Relaxed surfaces of InAlTeO6 (P-31c)

Miller indices refer to the conventional cell with roughly a = 5.0 Å, c = 9.2 Å. A slab's termination, or an adsorbate's site, needn't be the most stable one. Unless it was free, the lattice is the bulk crystal's, which may come from another functional.

A (10-12) slab (8 Al, 8 In, 48 O and 8 Te atoms), relaxed in r2SCAN+rVV10:
72
Lattice="4.9896 0 0 0 12.586 0 0 0 26.0814" pbc="T T F"
O 1.543 6.077 7.153
O 4.001 12.367 7.177
O 3.335 2.473 7.412
O 0.733 8.715 7.4
Al 2.732 0.915 7.889
O 4.111 5.369 7.925
Te 0.13 7.029 7.895
O 1.644 11.52 7.926
In 4.924 3.256 8.328
O 1.014 1.305 8.406
O 3.378 7.675 8.396
In 2.431 9.636 8.434
Al 2.523 5.911 8.716
Te 0.049 12.207 8.711
O 1.754 4.222 9.129
O 4.29 10.461 9.182
O 3.494 0.524 9.529
O 0.964 6.814 9.56
O 4.101 3.17 10.33
O 1.558 9.42 10.354
O 3.226 5.738 10.496
O 0.756 11.987 10.52
Te 2.483 4.006 10.903
Al 4.978 10.302 10.937
O 1.574 2.333 11.167
O 4.082 8.615 11.189
In 2.497 0.349 11.426
In 4.975 6.646 11.513
O 0.891 4.681 11.731
O 3.401 10.962 11.734
Al 4.984 3.019 11.975
Te 2.488 9.298 12.026
O 4.287 1.28 12.3
O 1.799 7.536 12.367
O 3.396 3.863 12.599
O 0.872 10.138 12.633
O 1.623 0.198 13.448
O 4.089 6.473 13.482
O 0.696 2.801 13.715
O 3.197 9.057 13.782
Te 0.007 1.039 14.055
Al 2.5 7.318 14.106
O 4.083 11.961 14.348
O 1.604 5.656 14.351
In 2.509 3.69 14.569
In 4.987 9.988 14.656
O 3.403 1.722 14.893
O 0.92 8.003 14.914
Al 2.506 0.035 15.145
Te 0.012 6.331 15.178
O 4.259 4.599 15.586
O 1.739 10.936 15.561
O 0.936 0.917 15.728
O 3.383 7.167 15.752
O 1.531 3.523 16.522
O 3.99 9.813 16.552
O 3.195 12.461 16.899
O 0.741 6.115 16.953
Al 4.962 4.425 17.365
Te 2.446 10.715 17.371
In 0.064 0.7 17.647
O 4.106 2.662 17.685
O 1.481 9.031 17.675
In 2.56 7.081 17.753
Te 2.365 3.307 18.186
O 3.373 4.968 18.156
Al 4.753 9.421 18.192
O 0.851 11.402 18.156
O 1.762 1.622 18.682
O 4.15 7.864 18.669
O 0.951 4.259 18.928
O 3.484 10.556 18.905

A (0001) slab (8 Al, 8 In, 48 O and 8 Te atoms), relaxed in r2SCAN+rVV10:
72
Lattice="4.9896 0 0 0 8.6422 0 0 0 32.6396" pbc="T T F"
In 0.03 0.082 8.21
O 3.92 1.728 8.253
O 1.475 2.598 8.326
O 4.074 6.963 8.32
O 2.014 8.623 8.262
O 4.299 4.406 8.423
O 1.54 5.937 8.402
Al 2.454 1.507 9.402
Te 4.965 2.984 9.351
Al 0.034 5.72 9.412
Te 2.501 7.11 9.432
O 3.282 0.009 10.338
O 0.782 1.401 10.331
O 0.84 7.205 10.423
O 3.369 2.747 10.467
O 0.736 4.324 10.528
O 3.443 5.889 10.538
In 2.517 4.296 11.719
In 4.968 0.021 11.789
O 4.095 1.573 13
O 1.574 2.752 12.979
O 4.284 4.305 13
O 1.61 5.887 12.979
O 4.08 7.103 13.001
O 1.815 8.629 12.98
Te 2.488 1.442 14.039
Al 4.987 2.884 14.031
Te 0.006 5.76 14.023
Al 2.496 7.199 14.028
O 0.875 1.555 15.069
O 3.398 2.778 15.071
O 0.708 4.306 15.063
O 3.386 5.884 15.066
O 0.913 7.096 15.065
O 3.191 8.629 15.073
In 2.499 4.331 16.317
In 4.986 8.632 16.323
O 1.787 0.015 17.577
O 4.086 1.543 17.568
O 1.62 2.766 17.57
O 4.293 4.334 17.567
O 1.582 5.867 17.575
O 4.098 7.079 17.574
Al 2.498 1.437 18.608
Te 0.007 2.879 18.6
Al 4.988 5.764 18.611
Te 2.489 7.203 18.617
O 3.2 0.016 19.64
O 3.389 2.748 19.64
O 3.404 5.86 19.638
O 0.921 1.569 19.661
O 0.679 4.334 19.66
O 0.885 7.076 19.66
In 4.968 0.025 20.921
In 2.516 4.3 20.851
O 4.041 7.074 22.102
O 1.759 8.639 22.111
O 4.116 1.574 22.173
O 1.655 5.759 22.216
O 1.713 2.92 22.309
O 4.202 4.312 22.302
Al 0.041 2.814 23.237
Te 4.983 5.853 23.208
Al 2.461 7.243 23.227
Te 2.52 1.337 23.289
O 0.955 7.027 24.237
O 3.185 8.558 24.216
O 1.019 1.723 24.313
O 3.411 6 24.32
O 3.564 2.593 24.387
In 2.465 4.239 24.43
O 0.48 4.34 24.378

A (10-10) slab (6 Al, 6 In, 36 O and 6 Te atoms), relaxed in r2SCAN+rVV10:
54
Lattice="4.9896 0 0 0 9.1498 0 0 0 28.7436" pbc="T T F"
O 3.966 1.391 7.248
O 1.024 3.184 7.248
Al 2.495 2.287 7.551
O 1.572 1.112 8.551
Te 0 2.287 8.582
O 3.418 3.463 8.551
O 4.204 5.809 9.99
O 0.786 7.916 9.99
O 4.233 1.284 10.053
O 0.757 3.291 10.053
In 2.401 0.028 10.236
In 2.589 4.547 10.236
Te 0 6.862 11.328
Al 0 2.287 11.52
O 1.599 5.802 11.569
O 3.39 7.923 11.569
O 1.557 1.281 11.682
O 3.433 3.294 11.682
O 4.093 1.239 12.835
O 0.897 3.336 12.835
O 4.089 5.847 12.765
O 0.901 7.877 12.765
Al 2.495 6.862 12.86
Te 2.495 2.287 13.019
O 1.799 5.815 14.303
O 3.191 7.91 14.303
In 0 0 14.372
O 1.799 1.24 14.441
O 3.191 3.335 14.441
In 0 4.575 14.372
Te 2.495 6.862 15.725
Al 2.495 2.287 15.884
O 4.093 5.814 15.909
O 0.897 7.91 15.909
O 4.089 1.272 15.978
O 0.901 3.302 15.978
O 1.557 5.856 17.062
O 3.433 7.869 17.062
O 1.599 1.227 17.175
O 3.39 3.348 17.175
Al 0 6.862 17.224
Te 0 2.287 17.416
In 2.401 4.603 18.508
In 2.589 9.121 18.508
O 4.233 5.859 18.691
O 0.757 7.865 18.691
O 4.204 1.234 18.754
O 0.786 3.341 18.754
O 1.572 5.687 20.193
Te 0 6.862 20.161
O 3.418 8.038 20.193
Al 2.495 6.862 21.192
O 3.966 5.966 21.496
O 1.024 7.759 21.496

A (10-12) slab (12 Al, 12 In, 72 O and 12 Te atoms), relaxed in r2SCAN+rVV10 with the first 36 atoms held:
108
Lattice="4.9896 0 0 0 12.586 0 0 0 32.3642" pbc="T T F"
O 1.61 0.195 13.463
O 4.08 6.498 13.453
O 0.7 2.786 13.743
O 3.195 9.059 13.764
Te 0 1.033 14.088
Al 2.495 7.326 14.088
O 1.61 5.665 14.335
O 4.08 11.948 14.345
In 2.495 3.685 14.611
In 0 9.978 14.611
O 3.379 1.704 14.888
O 0.91 8.007 14.878
Al 2.495 0.044 15.135
Te 0 6.337 15.135
O 4.289 4.583 15.48
O 1.794 10.896 15.459
O 0.91 0.871 15.77
O 3.379 7.174 15.76
O 1.585 3.531 16.594
O 4.105 9.814 16.605
O 0.7 6.092 16.905
O 3.195 12.405 16.884
Al 0 4.359 17.229
Te 2.495 10.652 17.229
O 4.105 2.698 17.476
O 1.585 8.981 17.487
In 0 0.718 17.753
In 2.495 7.011 17.753
O 3.404 5.04 18.019
O 0.885 11.323 18.03
Te 2.495 3.37 18.276
Al 0 9.663 18.276
O 1.794 1.616 18.621
O 4.289 7.929 18.6
O 0.885 4.207 18.901
O 3.404 10.49 18.911
O 1.543 6.067 7.152
O 4.001 12.375 7.176
O 3.333 2.476 7.421
O 0.735 8.709 7.387
Al 2.729 0.918 7.893
O 4.111 5.365 7.93
Te 0.13 7.025 7.888
O 1.643 11.528 7.918
In 4.921 3.255 8.344
O 1.013 1.31 8.412
O 3.379 7.674 8.388
In 2.433 9.641 8.414
Al 2.52 5.903 8.719
Te 0.048 12.214 8.709
O 1.75 4.218 9.143
O 4.291 10.464 9.17
O 3.492 0.523 9.533
O 0.966 6.814 9.552
O 4.097 3.165 10.347
O 1.56 9.422 10.332
O 3.222 5.735 10.499
O 0.758 11.988 10.516
Te 2.479 4.002 10.922
Al 4.979 10.305 10.92
O 1.568 2.331 11.183
O 4.085 8.617 11.173
In 2.497 0.356 11.439
In 4.976 6.643 11.491
O 0.884 4.679 11.743
O 3.402 10.962 11.723
Al 4.978 3.013 12
Te 2.49 9.299 12.001
O 4.288 1.275 12.322
O 1.797 7.542 12.347
O 3.387 3.86 12.618
O 0.875 10.14 12.609
O 4.097 0.542 19.746
O 1.62 6.848 19.755
O 3.196 3.127 20.042
O 0.698 9.446 20.017
Al 2.507 1.39 20.365
Te 0.005 7.69 20.363
O 4.082 6.026 20.641
O 1.611 12.31 20.621
In 4.987 4.047 20.925
In 2.508 10.345 20.873
O 0.927 2.071 21.181
O 3.399 8.372 21.191
Te 0.015 0.4 21.443
Al 2.505 6.683 21.444
O 1.736 5 21.848
O 4.262 11.253 21.865
O 3.388 1.237 22.017
O 0.935 7.566 22.032
O 3.992 3.879 22.831
O 1.529 10.174 22.812
O 0.745 0.184 23.221
O 3.193 6.525 23.194
Al 4.964 11.086 23.645
Te 2.447 4.774 23.655
In 2.564 1.147 24.02
O 1.481 3.092 23.952
In 0.062 7.347 23.95
O 4.105 9.315 23.977
O 0.852 5.46 24.446
O 3.374 11.624 24.435
Al 4.755 3.485 24.471
Te 2.365 9.963 24.477
O 4.151 1.926 24.943
O 1.76 8.279 24.977
O 3.484 4.614 25.189
O 0.952 10.921 25.212
